Relaxed surfaces of Sc5Pt26Bi10 (I4)

Miller indices refer to the conventional cell with roughly a = 8.9 Å, c = 21.9 Å. A slab's termination, or an adsorbate's site, needn't be the most stable one. Unless it was free, the lattice is the bulk crystal's, which may come from another functional.

A (001) slab (10 Bi, 26 Pt and 5 Sc atoms), relaxed in r2SCAN with the first 10 atoms held:
41
Lattice="8.8657 0 0 0 8.8657 0 0 0 23.0752" pbc="T T F"
Sc 0 0 11.37
Pt 2.654 0.888 11.371
Sc 5.318 1.772 11.37
Pt 7.978 2.654 11.371
Sc 1.772 3.548 11.37
Pt 4.433 4.433 11.363
Sc 7.093 5.318 11.37
Pt 0.888 6.211 11.371
Sc 3.548 7.093 11.37
Pt 6.211 7.978 11.371
Bi 2.662 0.885 7.463
Bi 7.981 2.662 7.463
Bi 4.433 4.433 7.458
Bi 0.885 6.203 7.463
Bi 6.203 7.981 7.463
Pt 4.433 0 9.375
Pt 7.093 0.887 9.368
Pt 0.887 1.772 9.368
Pt 3.546 2.66 9.368
Pt 6.206 3.546 9.368
Pt 0 4.433 9.375
Pt 2.66 5.32 9.368
Pt 5.32 6.206 9.368
Pt 7.979 7.093 9.368
Pt 1.772 7.979 9.368
Pt 4.433 0 13.38
Pt 7.063 0.897 13.351
Pt 0.897 1.803 13.351
Pt 3.538 2.663 13.379
Pt 6.202 3.538 13.379
Pt 0 4.433 13.38
Pt 2.663 5.328 13.379
Pt 5.328 6.202 13.379
Pt 7.969 7.063 13.351
Pt 1.803 7.969 13.351
Bi 2.692 0.905 15.347
Bi 7.961 2.692 15.347
Bi 4.433 4.433 15.285
Bi 0.905 6.173 15.347
Bi 6.173 7.961 15.347
Pt 0 0 15.381

A (314) slab (50 Bi, 130 Pt and 25 Sc atoms), relaxed in r2SCAN with the first 76 atoms held:
205
Lattice="12.5335 0 0 -6.2623 27.3254 0 0 0 26.9992" pbc="T T F"
Pt 0.162 1.401 11.417
Pt 0.794 4.138 11.422
Pt 1.424 6.867 11.415
Pt 2.054 9.59 11.413
Pt 2.683 12.338 11.416
Pt 3.297 15.064 11.417
Pt 3.928 17.786 11.427
Pt 4.557 20.534 11.43
Pt 5.18 23.258 11.425
Pt 5.811 25.987 11.417
Sc 10.026 0.576 11.745
Sc -1.254 6.042 11.746
Pt -0.624 8.777 11.743
Sc 0 11.506 11.746
Pt 0.625 14.234 11.749
Sc 1.254 16.969 11.746
Pt 1.883 19.7 11.742
Sc 2.508 22.436 11.747
Pt 3.129 25.17 11.743
Pt 10.651 3.312 11.75
Pt 7.975 2.487 12.072
Pt 8.601 5.216 12.073
Pt 9.234 7.948 12.073
Pt 9.858 10.683 12.069
Pt -2.05 13.412 12.07
Pt -1.423 16.14 12.066
Pt -0.792 18.884 12.064
Pt -0.164 21.611 12.073
Pt 0.453 24.34 12.077
Pt 1.084 27.085 12.075
Bi 5.374 1.646 12.443
Bi 6.633 7.105 12.432
Bi 7.887 12.579 12.435
Bi -3.381 18.035 12.444
Bi -2.143 23.497 12.44
Bi 1.582 2.518 13.517
Bi 6.53 24.39 13.545
Bi 2.799 7.928 13.564
Bi 4.075 13.506 13.572
Bi 5.292 18.916 13.619
Pt 3.685 10.66 13.699
Pt 11.452 1.68 13.904
Pt -0.452 4.428 13.907
Pt 0.162 7.154 13.908
Pt 0.792 9.876 13.918
Pt 1.421 12.624 13.921
Pt 2.045 15.349 13.916
Pt 2.675 18.077 13.908
Pt 3.297 20.817 13.908
Pt 3.929 23.554 13.913
Pt 4.559 26.283 13.906
Pt 8.774 0.868 14.234
Sc 9.398 3.596 14.237
Pt 10.023 6.324 14.24
Sc -1.882 9.06 14.237
Pt -1.252 11.79 14.233
Sc -0.628 14.526 14.238
Pt -0.006 17.26 14.233
Sc 0.628 19.991 14.235
Pt 1.253 22.727 14.241
Sc 1.882 25.458 14.237
Pt 6.098 0.039 14.564
Pt 6.722 2.773 14.559
Pt 7.348 5.502 14.561
Pt 7.975 8.23 14.556
Pt 8.606 10.975 14.555
Pt 9.234 13.701 14.564
Pt -2.682 16.431 14.568
Pt -2.052 19.175 14.566
Pt -1.423 21.903 14.563
Pt -0.797 24.632 14.564
Bi 4.752 4.669 14.926
Bi 6.017 10.125 14.935
Bi 7.255 15.587 14.93
Bi -4.024 21.061 14.934
Bi -2.765 26.52 14.922
Bi 4.182 7.66 7.176
Bi 5.431 13.146 7.182
Bi 9.381 0.721 7.346
Bi 10.688 6.164 7.34
Bi -0.638 11.653 7.343
Bi 0.646 17.124 7.335
Bi 1.942 22.567 7.336
Bi -3.783 24.043 8.01
Bi 3.689 1.857 8.066
Bi 7.57 18.415 8.324
Pt 2.641 6.54 8.924
Pt 3.254 9.345 8.909
Pt 3.869 12.035 8.915
Pt 4.521 14.844 8.909
Pt -2.755 26.511 8.946
Pt 1.361 1.06 8.999
Pt 2.078 3.788 8.994
Pt 5.15 17.494 8.974
Pt 5.809 20.3 9
Pt 6.504 22.971 9.012
Pt -5.493 25.763 9.005
Pt 11.328 0.267 9.188
Pt 0.096 5.697 9.167
Pt 1.311 11.205 9.17
Pt 2.58 16.689 9.167
Pt 3.879 22.145 9.169
Sc -0.595 3.014 9.299
Sc 0.668 8.468 9.314
Sc 1.914 13.947 9.317
Sc 3.162 19.422 9.298
Sc 4.427 24.862 9.297
Pt 9.294 2.184 9.577
Pt 9.928 4.908 9.574
Pt 10.561 7.639 9.566
Pt -1.358 10.374 9.57
Pt -0.736 13.117 9.57
Pt -0.102 15.852 9.569
Pt 0.525 18.585 9.566
Pt 1.162 21.313 9.563
Pt 1.784 24.038 9.57
Pt 2.393 26.768 9.572
Bi 7.346 4.067 9.87
Bi 8.61 9.522 9.87
Bi -2.678 15.005 9.867
Bi -1.42 20.472 9.866
Bi -0.207 25.922 9.857
Bi 3.436 4.985 11.022
Bi 4.715 10.425 10.999
Pt 6.943 18.534 10.985
Bi 5.965 15.811 11.064
Bi 7.263 21.401 11.14
Bi -4.089 26.819 11.308
Bi 12.227 0.021 16.073
Bi 0.964 5.585 16.079
Bi 2.179 11.009 16.14
Bi 3.412 16.478 16.062
Bi 4.716 21.928 16.091
Pt 0.594 2.738 16.238
Pt 2.078 21.069 16.341
Pt 2.722 23.855 16.348
Pt 10.241 1.957 16.387
Pt 10.87 4.69 16.388
Pt -1.038 7.435 16.401
Pt -0.417 10.151 16.391
Pt 0.214 12.91 16.391
Pt 0.842 15.626 16.399
Pt 1.477 18.378 16.399
Pt 3.351 26.54 16.403
Sc 7.522 1.144 16.712
Pt 8.176 3.872 16.688
Sc 8.777 6.615 16.713
Pt 9.419 9.345 16.694
Sc -2.505 12.08 16.71
Pt -1.858 14.815 16.694
Sc -1.249 17.549 16.713
Pt -0.608 20.277 16.703
Sc -0.016 23.015 16.714
Pt 0.644 25.731 16.707
Pt 4.829 0.325 17.01
Pt 5.469 3.068 17.008
Pt 6.099 5.782 17.019
Pt 6.721 8.525 17.022
Pt 7.347 11.257 17.023
Pt 7.978 13.998 17.019
Pt 8.597 16.719 17.015
Pt -3.309 19.457 17.018
Pt -2.691 22.183 17.019
Pt -2.064 24.928 17.016
Bi 6.651 18.596 17.549
Bi -4.635 24.076 17.547
Bi 2.892 2.228 17.563
Bi 4.164 7.673 17.577
Bi 5.415 13.137 17.582
Bi 0.134 8.61 18.623
Bi 1.383 14.07 18.621
Pt 3.3 22.243 18.603
Bi 11.448 3.117 18.657
Bi 2.686 19.494 18.67
Bi 3.941 24.991 18.679
Pt 8.852 2.196 18.833
Pt 9.516 5.078 18.832
Pt -1.783 10.556 18.847
Pt -1.19 13.148 18.842
Pt -0.524 16.029 18.845
Pt 10.099 7.676 18.851
Pt 0.065 18.632 18.859
Pt 0.685 21.47 18.872
Pt 1.287 24.088 18.879
Pt 1.972 26.919 18.865
Sc 7.001 4.144 19.173
Sc 8.242 9.613 19.18
Sc -3.039 15.083 19.181
Sc -1.829 20.534 19.194
Pt -1.257 23.294 19.244
Sc -0.561 26.035 19.19
Pt 6.3 1.431 19.257
Pt 7.558 6.883 19.262
Pt 8.796 12.368 19.256
Pt -2.477 17.832 19.262
Pt 3.731 0.488 19.511
Pt 4.426 3.395 19.518
Pt 5.007 5.964 19.517
Pt 5.677 8.84 19.531
Pt 6.255 11.42 19.527
Pt 6.916 14.329 19.518
Pt 7.511 16.906 19.517
Pt -4.388 19.778 19.507
Pt -3.801 22.363 19.509
Pt -3.141 25.243 19.505

A (100) slab (30 Bi, 78 Pt and 15 Sc atoms), relaxed in r2SCAN:
123
Lattice="8.8657 0 0 0 21.7061 0 0 0 27.3333" pbc="T T F"
Bi 0.479 2.422 6.715
Bi 0.573 18.946 6.719
Pt 3.652 10.864 6.765
Bi 5.411 8.76 7.345
Pt 0.84 21.555 7.427
Pt 5.253 1.647 7.547
Pt 5.289 19.831 7.536
Sc 0.962 10.852 7.572
Pt 5.193 12.826 7.55
Bi 7.079 14.632 8.128
Pt 2.581 1.823 8.322
Pt 7.062 10.929 8.294
Pt 2.642 12.84 8.32
Pt 2.619 19.643 8.314
Pt 2.735 8.942 8.365
Sc 7.149 21.582 8.395
Bi 4.387 3.703 9.113
Pt 4.439 14.974 9.121
Bi 4.388 17.696 9.061
Pt 8.768 9.013 9.203
Pt 8.854 12.849 9.187
Pt 0.004 19.564 9.245
Pt 0.003 1.878 9.278
Pt 4.355 21.585 9.275
Sc 4.402 10.932 9.365
Bi 1.677 7.039 9.977
Pt 6.187 8.888 10.028
Bi 1.745 14.84 10.034
Pt 6.224 1.899 10.122
Pt 6.223 19.542 10.104
Pt 1.752 10.899 10.174
Pt 6.245 12.923 10.187
Sc 1.763 21.573 10.153
Pt 3.54 1.903 11.024
Bi 7.996 3.863 10.951
Pt 3.528 8.848 11.045
Sc 7.958 10.878 11.004
Bi 8.005 17.647 10.968
Pt 3.561 19.538 11.012
Pt 7.988 21.575 11.041
Pt 3.524 12.911 11.104
Bi 5.36 6.969 11.786
Pt 0.887 8.85 11.895
Pt 5.324 10.866 11.932
Pt 0.899 12.902 11.912
Bi 5.314 14.883 11.92
Pt 0.877 19.555 11.947
Sc 5.296 21.573 11.871
Pt 0.881 1.902 11.962
Pt 7.059 1.892 12.754
Bi 2.73 3.879 12.781
Pt 7.092 8.846 12.757
Sc 2.652 10.851 12.803
Pt 7.098 12.888 12.786
Bi 2.68 17.641 12.777
Pt 7.073 19.557 12.757
Pt 2.651 21.574 12.788
Pt 4.433 1.841 13.667
Pt 0 4.206 13.667
Bi 0 6.932 13.667
Pt 4.433 8.829 13.667
Pt 0 10.867 13.667
Pt 4.433 12.885 13.667
Bi 0 14.818 13.667
Pt 4.433 19.59 13.667
Sc 0 21.572 13.667
Sc 6.213 10.851 14.53
Pt 1.768 12.888 14.547
Pt 6.215 21.574 14.546
Pt 1.807 1.892 14.579
Bi 6.136 3.879 14.553
Pt 1.774 8.846 14.577
Bi 6.186 17.641 14.556
Pt 1.793 19.557 14.577
Pt 7.985 1.902 15.371
Pt 7.979 8.85 15.438
Pt 3.542 10.866 15.401
Pt 7.967 12.902 15.422
Bi 3.552 14.883 15.414
Pt 7.989 19.555 15.386
Bi 3.506 6.969 15.547
Sc 3.57 21.573 15.463
Pt 5.342 12.911 16.229
Pt 5.326 1.903 16.31
Pt 5.338 8.848 16.289
Sc 0.908 10.878 16.33
Pt 5.304 19.538 16.321
Pt 0.878 21.575 16.292
Bi 0.87 3.863 16.382
Bi 0.861 17.647 16.366
Pt 2.621 12.923 17.147
Pt 2.642 1.899 17.211
Pt 7.113 10.899 17.16
Pt 2.643 19.542 17.229
Sc 7.102 21.573 17.18
Pt 2.679 8.888 17.306
Bi 7.121 14.84 17.3
Bi 7.189 7.039 17.356
Sc 4.464 10.932 17.968
Pt 8.862 1.878 18.055
Pt 0.098 9.013 18.131
Pt 0.012 12.849 18.147
Pt 8.862 19.564 18.088
Pt 4.51 21.585 18.058
Bi 4.479 3.703 18.22
Pt 4.426 14.974 18.212
Bi 4.478 17.696 18.272
Sc 1.716 21.582 18.938
Pt 6.285 1.823 19.011
Pt 6.13 8.942 18.968
Pt 1.803 10.929 19.039
Pt 6.224 12.84 19.013
Pt 6.247 19.643 19.02
Bi 1.787 14.632 19.205
Pt 3.613 1.647 19.786
Sc 7.904 10.852 19.761
Pt 3.673 12.826 19.783
Pt 3.577 19.831 19.798
Pt 8.025 21.555 19.906
Bi 3.455 8.76 19.989
Bi 8.387 2.422 20.618
Pt 5.213 10.864 20.568
Bi 8.292 18.946 20.615

A (321) slab (50 Bi, 130 Pt and 25 Sc atoms), relaxed in r2SCAN with the first 74 atoms held:
205
Lattice="12.5335 0 0 -3.1445 27.8569 0 0 0 26.9334" pbc="T T F"
Pt 3.685 2.074 11.369
Pt -0.461 4.818 11.366
Sc 8.144 7.687 11.377
Pt 4.212 10.553 11.4
Pt 9.858 0.466 11.641
Bi 5.926 19.713 11.638
Pt 2.036 22.597 11.605
Pt -1.891 25.463 11.619
Bi 6.017 3.386 11.672
Pt 7.684 12.515 11.841
Sc 3.755 15.373 11.868
Pt -0.173 18.243 11.887
Pt 0.792 2.431 12.101
Pt 9.392 5.286 12.111
Pt 5.465 8.158 12.131
Bi 1.574 27.343 12.081
Bi 1.616 11.063 12.154
Pt 3.288 20.191 12.337
Sc -0.637 23.063 12.356
Pt 7.966 25.928 12.372
Bi 0.259 7.199 12.553
Pt 8.945 10.104 12.575
Pt 5.01 12.973 12.605
Pt 1.075 15.845 12.611
Bi 9.76 18.748 12.652
Pt 2.054 0.019 12.835
Sc 10.652 2.891 12.846
Pt 6.716 5.764 12.867
Bi 8.418 14.961 13.036
Pt 4.551 17.791 13.069
Pt 0.616 20.667 13.093
Pt 9.225 23.532 13.108
Bi 5.365 26.445 13.132
Pt 10.192 7.712 13.308
Sc 6.262 10.578 13.333
Pt 2.335 13.437 13.349
Bi 4.066 22.591 13.479
Pt 11.909 0.49 13.574
Pt 7.975 3.356 13.605
Bi 4.12 6.273 13.631
Pt 0.153 25.48 13.558
Pt 9.947 12.652 13.812
Pt 5.802 15.397 13.809
Sc 1.873 18.265 13.82
Pt -2.059 21.131 13.843
Pt 11.443 5.318 14.049
Bi 2.799 2.434 14.081
Pt 7.516 8.184 14.062
Pt 3.587 11.044 14.084
Bi -0.255 13.965 14.115
Pt 9.234 0.964 14.33
Pt 1.412 23.094 14.284
Sc -2.517 25.951 14.311
Bi 10.98 10.065 14.524
Pt 7.055 13.009 14.544
Pt 3.12 15.864 14.554
Pt -0.806 18.736 14.574
Bi 7.879 21.641 14.597
Pt 0.162 2.913 14.78
Sc 8.77 5.784 14.799
Pt 4.84 8.65 14.815
Bi 6.521 17.778 14.996
Pt 2.674 20.682 15.018
Pt -1.261 23.552 15.048
Bi 6.633 1.469 15.095
Pt 7.337 26.424 15.054
Pt 8.316 10.597 15.278
Sc 4.381 13.47 15.29
Pt 0.444 16.343 15.31
Pt 1.424 0.512 15.512
Pt 10.023 3.389 15.536
Bi 2.147 25.539 15.48
Pt 6.098 6.254 15.552
Bi 2.238 9.167 15.576
Bi 8.517 13.094 6.653
Pt 10.529 4.362 6.878
Bi 8.103 25.94 7.082
Pt 6.076 12.08 7.341
Bi 4.538 20.616 7.31
Bi 7.755 4.79 7.404
Sc 11.798 1.987 7.561
Pt 0.178 26.7 7.701
Pt 1.926 19.657 7.778
Bi 3.32 12.418 7.882
Pt 5.731 16.847 7.854
Pt -1.921 22.48 7.891
Pt 11.404 6.572 8.007
Sc 7.418 9.699 8.064
Pt -2.426 27.418 8.148
Pt 9.192 2.489 8.252
Pt 1.311 24.43 8.251
Pt 7.022 14.485 8.393
Sc 3.144 17.328 8.516
Pt -0.623 20.099 8.484
Bi 3.871 1.416 8.58
Pt 0.072 4.313 8.608
Pt 8.78 7.204 8.653
Pt 4.843 10.167 8.731
Bi -0.598 9.017 8.883
Pt 6.691 19.251 8.881
Pt 2.711 22.063 8.866
Pt 7.4 27.847 8.868
Pt 4.379 14.826 9.036
Sc -1.345 24.913 8.983
Pt 8.317 12.058 9.111
Pt 0.522 17.829 9.141
Bi 9.149 20.543 9.127
Pt 1.357 1.966 9.321
Pt 6.235 7.679 9.421
Sc 10.026 4.791 9.526
Bi 7.967 0.461 9.58
Bi 7.91 16.748 9.623
Pt 3.956 19.702 9.722
Pt 0.03 22.534 9.687
Pt 8.591 25.438 9.666
Pt 9.51 9.629 9.826
Pt 1.87 15.344 9.915
Sc 5.687 12.529 9.969
Bi 3.375 24.417 10.01
Pt 7.327 5.269 10.107
Bi 3.609 8.145 10.11
Pt 11.283 2.368 10.193
Pt -0.487 27.387 10.188
Bi 2.121 4.407 10.45
Sc 1.269 20.185 10.419
Pt 9.794 22.991 10.444
Bi -0.746 15.874 10.548
Pt 5.179 17.277 10.451
Pt 2.974 12.963 10.602
Pt 10.837 7.269 10.652
Pt 6.895 10.097 10.666
Pt 8.585 2.832 10.946
Pt 0.773 24.985 10.894
Sc 9.377 27.851 10.866
Bi 10.32 12.055 10.975
Pt 6.442 14.939 11.14
Bi 7.226 23.588 11.134
Pt 2.5 17.768 11.159
Pt -1.466 20.627 11.167
Pt 3.952 18.331 15.717
Sc -0.01 21.163 15.808
Pt 8.581 24.018 15.774
Bi 1.009 5.334 15.94
Pt 9.572 8.202 15.989
Pt 5.634 11.06 16.006
Pt 1.698 13.908 16.018
Bi 10.392 16.808 16.144
Pt -0.439 25.998 16.228
Sc 11.245 0.999 16.27
Pt 7.337 3.857 16.267
Pt 3.657 23.211 16.256
Pt 5.171 15.901 16.534
Pt 1.251 18.781 16.476
Pt 9.844 21.609 16.512
Bi 8.942 12.985 16.613
Pt 10.859 5.827 16.67
Sc 6.848 8.652 16.731
Bi 5.968 24.629 16.686
Pt 2.97 11.54 16.775
Pt 8.576 1.459 17.036
Pt 0.836 23.594 16.964
Pt 9.344 26.488 16.976
Bi 4.732 4.363 17.098
Bi 4.676 20.709 17.067
Pt 6.29 13.502 17.22
Sc 2.467 16.355 17.167
Pt -1.382 19.184 17.308
Pt -0.39 3.464 17.441
Bi 3.253 0.532 17.542
Pt 8.13 6.297 17.473
Pt 4.128 9.116 17.532
Bi 0.365 12.113 17.597
Sc -1.8 24.081 17.66
Pt 2.025 21.189 17.779
Pt 6.781 26.992 17.85
Bi 11.429 8.394 18.031
Pt 7.631 10.988 17.986
Pt -0.176 16.802 18.036
Pt 0.624 1.096 18.15
Sc 9.368 3.891 18.12
Pt 3.792 14.072 18.08
Pt 5.381 6.742 18.242
Bi 8.812 19.861 18.331
Pt 3.315 18.728 18.397
Pt 8.097 24.586 18.423
Pt 0.581 6.245 18.53
Pt -0.681 21.573 18.519
Sc 5.016 11.507 18.632
Pt 8.787 8.661 18.687
Pt 1.124 14.448 18.744
Pt -1.303 26.48 18.821
Pt 6.772 4.464 18.88
Pt 10.663 1.692 18.981
Sc 0.728 19.156 19.077
Pt 9.288 22.386 19.074
Bi 2.948 7.365 19.201
Bi 4.836 16.499 19.237
Pt 10.175 6.232 19.282
Pt 6.217 9.143 19.309
Pt 2.48 12.159 19.361
Bi 8.293 0.467 19.499
Bi 1.276 23.107 19.565
Pt 2.071 16.822 19.8
Bi 11.874 4.205 20.059
Bi -0.358 15.816 20.521

A (110) slab (20 Bi, 52 Pt and 10 Sc atoms), relaxed in r2SCAN with the first 28 atoms held:
82
Lattice="12.5335 0 0 -6.2623 10.8569 0 0 0 27.438" pbc="T T F"
Sc 1.882 3.257 11.84
Pt 5.019 8.688 11.834
Bi 1.625 10.651 11.843
Bi 8.427 6.654 11.86
Pt 10.484 0.46 12.462
Pt 4.559 3.889 12.465
Pt 1.084 5.888 12.474
Pt -4.841 9.306 12.475
Pt 0.625 1.081 13.089
Bi 9.769 3.05 13.087
Sc 3.764 6.515 13.092
Bi -2.187 9.976 13.146
Pt 3.297 1.715 13.719
Pt -0.164 3.715 13.719
Pt 6.433 7.144 13.719
Pt 2.971 9.143 13.719
Bi 5.935 2.339 14.292
Pt 2.511 4.347 14.349
Sc 5.643 9.77 14.346
Bi -0.888 6.299 14.351
Pt 11.111 1.548 14.964
Pt 5.19 4.972 14.963
Pt 1.713 6.974 14.976
Pt -4.218 10.393 14.973
Sc 1.254 2.171 15.598
Bi 7.854 5.661 15.578
Pt 4.389 7.597 15.604
Bi 0.993 9.556 15.595
Pt 3.905 6.808 7.052
Bi 6.651 7.037 7.338
Bi 2.787 9.345 7.364
Pt 0.03 3.551 7.526
Sc 2.559 4.538 8.111
Pt 5.558 9.57 8.054
Pt 11.297 1.31 8.707
Pt 5.189 5.081 8.721
Pt 1.764 7.075 8.712
Pt -4.441 10.291 8.812
Bi 4.372 0.292 9.059
Bi -2.069 3.907 9.21
Pt 1.36 2.148 9.3
Sc 4.366 7.599 9.494
Pt 3.9 2.831 9.916
Pt 0.476 4.806 9.931
Pt 7.096 8.101 9.928
Pt 3.553 10.253 9.911
Bi 6.505 3.445 10.48
Bi -0.315 7.4 10.486
Pt -2.644 8.83 10.503
Pt 3.113 5.413 10.629
Sc 6.257 10.833 10.614
Pt 2.684 0.651 11.232
Pt -0.803 2.628 11.227
Pt 5.837 6.016 11.271
Pt 2.278 8.088 11.261
Pt 3.952 2.759 16.189
Pt 0.456 4.802 16.24
Pt 7.057 8.222 16.206
Pt 3.568 10.239 16.212
Pt 12.522 0.017 16.818
Sc 3.152 5.43 16.841
Bi 9.166 1.954 16.977
Bi -2.92 8.884 16.955
Pt 6.802 3.294 17.078
Pt 5.858 6.044 17.438
Pt 2.653 0.638 17.451
Pt -0.774 2.656 17.539
Pt 2.344 8.088 17.467
Bi 5.295 1.158 18.14
Pt 1.859 3.321 18.124
Sc 4.953 8.679 18.086
Bi -1.23 5.156 18.37
Pt 4.504 3.855 18.724
Pt 1.294 5.927 18.745
Pt -4.968 9.405 18.75
Pt 10.645 0.37 18.764
Sc 0.665 1.112 19.259
Pt 3.926 6.453 19.379
Bi 6.942 4.6 19.575
Pt 6.506 7.28 19.74
Pt 3.208 1.791 19.843
Bi 2.027 8.21 20.1

A (132) slab (40 Bi, 104 Pt and 20 Sc atoms), relaxed in r2SCAN with the first 73 atoms held:
164
Lattice="12.5335 0 0 0.0089 25.0737 0 0 0 28.0232" pbc="T T F"
Pt 3.929 8.382 11.714
Pt 10.199 20.904 11.709
Pt 9.234 3.218 11.793
Pt 2.971 15.755 11.793
Bi 6.53 9.273 11.917
Pt 11.909 4.08 12.022
Sc 5.643 16.611 12.023
Pt 0.558 21.664 12
Bi 4.761 23.958 12.129
Pt 2.054 4.929 12.242
Pt 1.084 12.313 12.343
Pt 8.316 17.464 12.254
Pt 7.357 24.845 12.332
Bi 4.718 5.833 12.43
Pt 10.023 0.623 12.565
Sc 3.764 13.166 12.564
Bi 2.89 20.498 12.674
Pt 0.162 1.487 12.793
Pt 6.433 14.023 12.793
Pt 11.736 8.86 12.879
Pt 5.479 21.407 12.875
Bi 2.799 2.313 12.978
Sc 1.882 9.718 13.109
Pt 8.154 22.253 13.103
Bi 0.993 17.051 13.211
Pt 4.559 10.578 13.334
Pt 10.828 23.109 13.349
Pt 9.858 5.416 13.419
Pt 3.589 17.944 13.423
Pt 6.265 18.81 13.649
Bi 0.948 24.025 13.595
Sc 12.534 6.27 13.651
Bi 11.645 13.608 13.763
Pt 2.683 7.134 13.882
Pt 8.946 19.659 13.875
Pt 7.975 1.964 13.955
Pt 1.713 14.505 13.966
Bi 11.563 20.505 14.143
Sc 10.652 2.821 14.193
Pt 4.389 15.359 14.199
Bi 9.769 10.163 14.292
Pt 0.792 3.667 14.423
Pt 7.065 16.218 14.428
Pt 12.369 11.054 14.508
Pt 6.107 23.591 14.508
Bi 9.665 17.109 14.631
Pt 3.685 4.426 14.715
Pt 2.511 11.916 14.737
Sc 8.779 24.447 14.738
Bi 7.887 6.72 14.844
Pt 11.443 0.226 14.969
Pt 10.484 7.607 15.047
Pt 5.19 12.765 14.956
Bi 7.854 13.669 15.144
Pt 4.22 20.149 15.057
Pt 0.625 8.458 15.279
Sc 6.899 21.001 15.278
Bi 6.017 3.26 15.388
Pt 3.297 9.322 15.507
Pt 9.568 21.859 15.507
Pt 8.606 4.169 15.589
Pt 2.339 16.696 15.593
Bi 5.935 10.149 15.692
Pt 11.281 5.015 15.817
Sc 5.017 17.554 15.823
Bi 4.128 24.886 15.926
Pt 7.695 18.414 16.049
Pt 6.716 0.706 16.137
Pt 1.421 5.871 16.063
Pt 0.46 13.252 16.134
Bi 4.075 6.787 16.309
Pt 9.392 1.572 16.363
Sc 3.136 14.105 16.365
Pt 5.725 18.17 7.572
Bi 9.676 2.228 7.961
Pt 3.84 14.736 8.057
Sc 6.321 15.658 8.385
Bi 7.782 23.906 8.379
Pt 1.97 11.285 8.578
Sc 4.477 12.243 8.797
Bi 3.819 19.655 8.802
Pt 10.588 24.651 8.907
Pt 0.033 7.83 9.131
Pt 7.153 13.168 9.17
Pt 6.401 20.483 9.161
Sc 2.522 8.783 9.339
Bi 1.717 16.092 9.33
Pt 8.93 21.513 9.309
Pt 5.053 9.706 9.54
Bi 11.78 22.056 9.508
Pt 10.589 4.237 9.585
Pt 4.278 17.03 9.625
Pt 9.852 13.802 9.725
Sc 0.604 5.302 9.845
Bi 12.312 12.642 9.819
Pt 6.962 17.833 9.88
Pt 8.573 1.012 10.144
Pt 3.138 6.255 10.067
Pt 9.445 18.949 10.096
Pt 2.36 13.572 10.156
Bi 10.451 9.164 10.425
Pt 5.055 14.404 10.438
Sc 11.341 1.761 10.454
Pt 1.346 2.811 10.624
Bi 10.29 16.404 10.623
Pt 0.462 10.129 10.703
Pt 7.765 15.328 10.668
Pt 6.737 22.686 10.654
Bi 8.587 5.731 10.959
Pt 3.147 10.988 10.977
Sc 9.4 23.527 11.034
Pt 11.127 6.608 11.197
Pt 5.847 11.824 11.182
Pt 12.092 24.291 11.183
Pt 4.841 19.226 11.268
Bi 6.643 2.311 11.545
Pt 1.242 7.525 11.516
Sc 7.517 20.09 11.511
Bi 8.488 12.529 11.661
Pt 12.089 2.449 16.582
Pt 5.835 14.936 16.562
Pt 4.893 22.339 16.634
Pt 11.04 9.765 16.682
Bi 2.42 21.375 16.783
Bi 2.153 3.339 16.901
Sc 1.224 10.661 16.897
Pt 7.448 23.246 16.904
Pt 3.944 11.481 17.114
Pt 9.232 6.412 17.195
Pt 3.065 18.826 17.237
Pt 10.162 24.111 17.18
Bi 0.556 17.91 17.338
Sc 11.949 7.202 17.418
Pt 5.642 19.724 17.404
Bi 0.148 25.044 17.51
Pt 2.057 8.041 17.668
Pt 6.936 12.078 17.66
Pt 8.224 20.673 17.667
Pt 7.365 2.811 17.811
Pt 1.22 15.361 17.776
Sc 9.979 3.858 17.861
Bi 11.248 14.455 17.943
Bi 10.831 21.536 17.928
Pt 3.785 16.292 17.972
Pt 6.376 17.112 18.123
Pt 0.061 4.6 18.274
Pt 11.782 11.883 18.282
Sc 8.184 0.392 18.521
Bi 9.262 10.838 18.517
Pt 1.858 12.822 18.512
Bi 8.746 18.244 18.59
Pt 4.446 13.735 18.704
Pt 10.711 1.404 18.842
Pt 9.949 8.21 18.947
Pt 12.412 9.353 19.115
Bi 6.975 14.562 19.054
Pt 2.522 10.228 19.178
Pt 8.773 22.885 19.17
Bi 5.013 11.279 19.641
Pt 9.405 5.672 19.709
Pt 8.791 3.006 19.991
Pt 11.87 6.577 19.977
Bi 1.747 7.728 20.337
Bi 11.459 3.625 20.581
